Relaxed point defects in PdSe (P42/mbc)

Each is one defect in a periodic cell, named by the atoms that it adds and removes. Nearby atoms may have rearranged, and its site needn't be the most stable one. Unless it was free, the lattice is the bulk crystal's, which may come from another functional.

One interstitial Au atom (AuPd48Se48, charge +3), relaxed in r2SCAN:
97
Lattice="0 11.6877 -7.0566 11.6877 0 -7.0566 -11.6877 0 -7.0566" pbc="T T T"
Pd -1.653 8.591 -17.782
Pd 1.479 11.195 -17.643
Se -2.226 10.486 -16.448
Pd 1.4 7.16 -16.107
Pd -4.62 10.395 -16.053
Se 1.127 4.733 -15.889
Se -1.146 7.113 -15.931
Se -7.041 10.573 -15.896
Se 4.749 10.579 -15.903
Pd -1.314 4.647 -15.783
Se 1.472 9.565 -15.78
Pd 7.171 10.412 -15.802
Se -4.616 7.941 -15.74
Pd 0.527 1.597 -14.114
Pd 2.704 4.208 -14.116
Pd -6.398 7.391 -14.116
Pd 5.337 7.373 -14.12
Pd -2.786 7.61 -14.114
Pd -0.071 8.604 -14.106
Pd -8.559 9.997 -14.114
Pd 3.235 10.01 -14.116
Au -1.802 10.605 -14.111
Se -1.277 2.214 -12.579
Se 4.55 3.768 -12.528
Se -4.616 7.935 -12.492
Se 7.148 7.936 -12.544
Se -10.381 9.61 -12.5
Pd -1.316 4.644 -12.448
Se 1.482 9.56 -12.435
Pd 7.176 10.406 -12.42
Se 1.125 4.732 -12.346
Se -1.15 7.112 -12.294
Se 9.638 10.482 -12.314
Se -7.035 10.571 -12.34
Se 4.754 10.578 -12.336
Se 2.053 1.303 -12.176
Se -3.774 4.596 -12.182
Se -7.905 7.106 -12.163
Pd -4.613 10.389 -12.181
Se 3.854 7.081 -12.149
Pd 1.402 7.155 -12.118
Se -2.224 10.477 -11.773
Pd -1.519 0.646 -10.72
Pd -4.163 2.733 -10.587
Pd 7.524 2.731 -10.577
Pd 1.637 3.136 -10.591
Pd -7.319 5.288 -10.6
Pd 4.369 5.288 -10.571
Pd -4.321 6.381 -10.577
Pd 7.366 6.383 -10.595
Pd -7.507 8.963 -10.579
Pd 4.18 8.965 -10.6
Pd 1.49 11.194 -10.583
Pd -1.648 8.588 -10.439
Se -9.639 1.309 -8.997
Se 2.06 1.304 -8.993
Se -3.777 4.567 -8.985
Se 7.914 4.601 -8.987
Se -7.836 7.086 -9.027
Se 3.787 7.11 -9.012
Pd 1.337 7.145 -8.872
Se -2.054 10.483 -8.853
Se -4.75 1.144 -8.846
Se 6.965 1.172 -8.796
Pd -7.198 1.325 -8.826
Pd 4.521 1.331 -8.817
Pd -1.328 4.521 -8.781
Se 1.123 4.705 -8.822
Se -1.096 6.944 -8.772
Se -1.286 2.064 -8.661
Se 1.307 9.612 -8.667
Se 10.406 2.22 -8.591
Se -7.137 3.773 -8.639
Se 4.559 3.771 -8.628
Se -4.538 7.942 -8.636
Pd -3.104 1.53 -7.055
Pd 0.53 1.542 -7.056
Pd 8.533 1.786 -7.055
Pd 2.705 4.183 -7.058
Pd -5.327 4.312 -7.055
Pd 6.366 4.343 -7.056
Pd -2.691 7.516 -7.057
Pd -0.445 10.201 -7.057
Se -1.287 2.063 -5.455
Se 4.558 3.768 -5.483
Se -4.746 1.141 -5.26
Se 6.971 1.168 -5.304
Pd -7.192 1.319 -5.29
Pd 4.529 1.329 -5.3
Pd -1.332 4.521 -5.338
Se 1.119 4.705 -5.3
Se -1.102 6.947 -5.334
Pd 1.332 7.144 -5.246
Se 2.067 1.301 -5.123
Se -3.779 4.563 -5.126
Pd 1.642 3.139 -3.528
Pd -1.527 0.648 -3.393

One interstitial Au atom (AuPd48Se48, charge +1), relaxed in r2SCAN:
97
Lattice="0 11.6877 -7.0566 11.6877 0 -7.0566 -11.6877 0 -7.0566" pbc="T T T"
Pd -1.636 8.558 -17.644
Pd 1.483 11.114 -17.58
Se -2.05 10.403 -16.062
Se 3.781 7.111 -16.042
Pd -4.5 10.386 -15.951
Se -6.947 10.571 -15.966
Se 1.146 4.703 -15.865
Se -1.109 6.976 -15.87
Pd 7.162 10.377 -15.919
Se 4.715 10.553 -15.89
Pd -1.315 4.539 -15.844
Pd 1.331 7.14 -15.815
Se -4.536 7.937 -15.712
Se 1.29 9.585 -15.671
Pd 0.338 1.47 -14.122
Pd 2.769 4.138 -14.117
Pd -6.345 7.408 -14.116
Pd 5.332 7.363 -14.119
Pd -2.688 7.53 -14.115
Pd 3.142 10.026 -14.118
Pd -8.508 10.099 -14.118
Pd -0.526 10.154 -14.115
Se 1.293 9.579 -12.56
Se -1.388 2.085 -12.522
Se 4.607 3.767 -12.456
Se -4.535 7.932 -12.523
Se 7.132 7.925 -12.528
Se -10.373 9.638 -12.539
Pd -1.319 4.535 -12.389
Se 1.142 4.699 -12.375
Se -1.111 6.975 -12.357
Pd 1.33 7.133 -12.418
Se 4.718 10.552 -12.352
Pd -4.495 10.381 -12.282
Pd 7.165 10.374 -12.314
Se -6.943 10.568 -12.275
Se -3.768 4.589 -12.18
Se -7.908 7.142 -12.201
Se 3.782 7.106 -12.193
Se -2.047 10.4 -12.166
Se 9.627 10.408 -12.166
Se 1.884 1.287 -11.995
Pd 4.572 1.328 -11.926
Pd 1.485 11.112 -10.654
Pd -1.552 0.543 -10.579
Pd -4.14 2.734 -10.593
Pd 7.547 2.735 -10.575
Pd -7.354 5.338 -10.605
Pd 4.338 5.336 -10.57
Pd -4.311 6.389 -10.586
Pd 7.377 6.39 -10.588
Pd -1.635 8.557 -10.584
Pd -7.524 8.958 -10.577
Pd 4.167 8.958 -10.604
Pd 1.639 3.197 -10.535
Pd -7.12 1.334 -9.249
Se 2.034 1.292 -8.967
Se -3.756 4.582 -8.993
Se 7.92 4.593 -8.991
Se 3.784 7.145 -8.976
Se -2.062 10.41 -9.004
Se -4.688 1.135 -8.868
Se 6.943 1.129 -8.85
Pd 4.507 1.315 -8.877
Pd -1.309 4.555 -8.772
Se 1.132 4.762 -8.782
Se -1.113 6.998 -8.799
Se 10.297 2.09 -8.66
Se -7.079 3.773 -8.716
Pd 1.334 7.193 -8.744
Se -4.554 7.929 -8.653
Se -1.317 2.092 -8.639
Se 4.57 3.775 -8.645
Se 1.314 9.643 -8.633
Au -8.525 1.262 -7.059
Pd 0.482 1.526 -7.061
Pd -3.171 1.689 -7.057
Pd 8.462 1.684 -7.058
Pd 2.725 4.17 -7.061
Pd -5.295 4.28 -7.056
Pd 6.383 4.315 -7.056
Pd -2.711 7.535 -7.059
Pd -0.506 10.197 -7.057
Se -1.315 2.088 -5.482
Se 4.569 3.771 -5.468
Pd 1.328 7.188 -5.37
Se 6.947 1.13 -5.259
Pd -1.315 4.551 -5.344
Se 1.127 4.76 -5.343
Se -1.119 6.996 -5.312
Se -4.684 1.133 -5.241
Se 2.037 1.289 -5.157
Pd 4.51 1.311 -5.242
Se -3.759 4.578 -5.121
Pd 1.638 3.197 -3.588
Pd -1.549 0.541 -3.539
Se 1.885 1.291 -2.129

One interstitial Au atom (AuPd48Se48, charge +2, atomic moments summing to 0.9 μB), relaxed in r2SCAN:
97
Lattice="0 11.6877 -7.0566 11.6877 0 -7.0566 -11.6877 0 -7.0566" pbc="T T T"
Pd -1.655 8.592 -17.777
Pd 1.483 11.185 -17.642
Se -2.233 10.487 -16.442
Pd 1.414 7.153 -16.117
Pd -4.628 10.401 -16.082
Se 1.132 4.731 -15.893
Se -1.148 7.115 -15.921
Se -7.045 10.578 -15.893
Se 4.752 10.578 -15.905
Pd -1.307 4.648 -15.783
Se 1.473 9.56 -15.768
Pd 7.174 10.41 -15.811
Se -4.619 7.95 -15.745
Pd 0.527 1.599 -14.114
Pd 2.705 4.207 -14.116
Pd -6.397 7.392 -14.115
Pd 5.338 7.374 -14.119
Pd -2.802 7.611 -14.113
Pd -0.047 8.562 -14.109
Pd -8.569 10.009 -14.115
Pd 3.252 9.997 -14.114
Au -1.806 10.599 -14.11
Se -1.278 2.213 -12.579
Se 4.551 3.77 -12.526
Se -4.62 7.944 -12.485
Se 7.15 7.937 -12.542
Se -10.385 9.607 -12.502
Pd -1.308 4.643 -12.449
Se 1.481 9.553 -12.447
Pd 7.18 10.405 -12.412
Se 1.131 4.728 -12.341
Se -1.149 7.113 -12.303
Se 9.641 10.479 -12.307
Se -7.04 10.576 -12.344
Se 4.759 10.578 -12.332
Se 2.048 1.296 -12.173
Se -3.768 4.603 -12.186
Se -7.904 7.109 -12.167
Pd 1.419 7.144 -12.111
Se 3.861 7.086 -12.143
Pd -4.624 10.396 -12.148
Se -2.231 10.476 -11.778
Pd -1.534 0.65 -10.718
Pd -4.164 2.741 -10.591
Pd 7.523 2.738 -10.574
Pd 1.638 3.128 -10.588
Pd -7.319 5.29 -10.602
Pd 4.37 5.289 -10.569
Pd -4.318 6.386 -10.578
Pd 7.367 6.388 -10.593
Pd -7.506 8.969 -10.586
Pd 4.18 8.97 -10.592
Pd 1.495 11.183 -10.585
Pd -1.655 8.585 -10.444
Se -9.643 1.303 -9.001
Se 2.059 1.295 -8.991
Se -3.776 4.571 -8.984
Se 7.92 4.608 -8.984
Se -7.831 7.09 -9.032
Se 3.787 7.112 -9.008
Se -4.752 1.15 -8.852
Pd 1.338 7.144 -8.861
Se -2.052 10.48 -8.859
Se 6.966 1.17 -8.8
Pd -7.2 1.33 -8.837
Pd 4.522 1.331 -8.815
Pd -1.327 4.52 -8.777
Se 1.125 4.702 -8.821
Se -1.095 6.944 -8.774
Se -1.294 2.066 -8.657
Se 1.303 9.609 -8.666
Se 10.407 2.219 -8.593
Se -7.137 3.775 -8.641
Se 4.561 3.771 -8.628
Se -4.537 7.941 -8.637
Pd 0.525 1.54 -7.056
Pd -3.122 1.552 -7.055
Pd 8.531 1.788 -7.056
Pd 2.707 4.178 -7.058
Pd -5.328 4.316 -7.055
Pd 6.368 4.351 -7.056
Pd -2.691 7.513 -7.057
Pd -0.449 10.208 -7.057
Se -1.295 2.064 -5.458
Se 4.562 3.768 -5.482
Se -4.75 1.147 -5.255
Se 6.972 1.168 -5.303
Pd -7.197 1.323 -5.281
Pd 4.53 1.328 -5.304
Pd -1.33 4.519 -5.338
Se 1.121 4.702 -5.301
Se -1.101 6.948 -5.332
Pd 1.333 7.142 -5.257
Se 2.066 1.293 -5.125
Se -3.778 4.568 -5.126
Pd 1.642 3.133 -3.531
Pd -1.539 0.65 -3.395
